Relaxed crystal structures

PbMg2Cl6 (P-31m), relaxed in HSEsol:
{"group": "P-31m", "cell": {"a": 6.44, "c": 6.165}, "sites": [["Pb", "1a", 0, 0, 0], ["Mg", "2d", "1/3", "2/3", 0.5], ["Cl", "6k", 0.3641, 0, 0.2729]]}

PbAs2O6 (P-31m), relaxed in HSEsol:
{"group": "P-31m", "cell": {"a": 4.84, "c": 5.492}, "sites": [["Pb", "1a", 0, 0, 0], ["As", "2d", "1/3", "2/3", 0.5], ["O", "6k", 0.3834, 0, 0.314]]}

Li2PbF6 (P-31m), relaxed in HSEsol:
{"group": "P-31m", "cell": {"a": 4.977, "c": 4.638}, "sites": [["Pb", "1a", 0, 0, 0], ["Li", "2d", "1/3", "2/3", 0.5], ["F", "6k", 0.335, 0, 0.2599]]}

PbSb2O6 (P-31m), relaxed in HSEsol:
{"group": "P-31m", "cell": {"a": 5.27, "c": 5.377}, "sites": [["Pb", "1a", 0, 0, 0], ["Sb", "2d", "1/3", "2/3", 0.5], ["O", "6k", 0.3785, 0, 0.2972]]}

PbGe2O6 (P-31m), relaxed in HSEsol:
{"group": "P-31m", "cell": {"a": 4.898, "c": 4.522}, "sites": [["Pb", "1a", 0, 0, 0], ["Ge", "2d", "1/3", "2/3", 0.5], ["O", "6k", 0.3618, 0, 0.2751]]}

PbSi2O6 (P-31m), relaxed in HSEsol:
{"group": "P-31m", "cell": {"a": 4.668, "c": 4.49}, "sites": [["Pb", "1a", 0, 0, 0], ["Si", "2d", "1/3", "2/3", 0.5], ["O", "6k", 0.3709, 0, 0.2859]]}

SiO2 (P42/mnm), relaxed in HSEsol:
{"group": "P4_2/mnm", "cell": {"a": 4.154, "c": 2.653}, "sites": [["Si", "2a", 0, 0, 0], ["O", "4f", 0.3058, 0.3058, 0]]}

PbTi2O6 (P-31m), relaxed in HSEsol:
{"group": "P-31m", "cell": {"a": 5.032, "c": 4.522}, "sites": [["Pb", "1a", 0, 0, 0], ["Ti", "2d", "1/3", "2/3", 0.5], ["O", "6k", 0.3535, 0, 0.2709]]}

Pb2MgF6 (P-31m), relaxed in r2SCAN:
{"group": "P-31m", "cell": {"a": 5.989, "c": 4.556}, "sites": [["Mg", "1a", 0, 0, 0], ["Pb", "2d", "1/3", "2/3", 0.5], ["F", "6k", 0.2888, 0, 0.2321]]}

PbP2O6 (P-31m), relaxed in HSEsol:
{"group": "P-31m", "cell": {"a": 4.515, "c": 5.531}, "sites": [["Pb", "1a", 0, 0, 0], ["P", "2d", "1/3", "2/3", 0.5], ["O", "6k", 0.3848, 0, 0.3291]]}

Li2PbF6 (P42/mnm), relaxed in HSEsol:
{"group": "P4_2/mnm", "cell": {"a": 4.75, "c": 9.29}, "sites": [["Pb", "2a", 0, 0, 0], ["Li", "4e", 0, 0, 0.3379], ["F", "4f", 0.3067, 0.3067, 0], ["F", "8j", 0.3007, 0.3007, 0.3331]]}

Li2PbF6 (P321), relaxed in HSEsol:
{"group": "P321", "cell": {"a": 8.848, "c": 4.661}, "sites": [["Pb", "1a", 0, 0, 0], ["Pb", "2d", "1/3", "2/3", 0.5044], ["Li", "3e", 0.3655, 0, 0], ["Li", "3f", 0.7006, 0, 0.5], ["F", "6g", 0.1201, 0.8962, 0.7607], ["F", "6g", 0.4305, 0.5397, 0.7434], ["F", "6g", 0.2245, 0.7832, 0.2668]]}
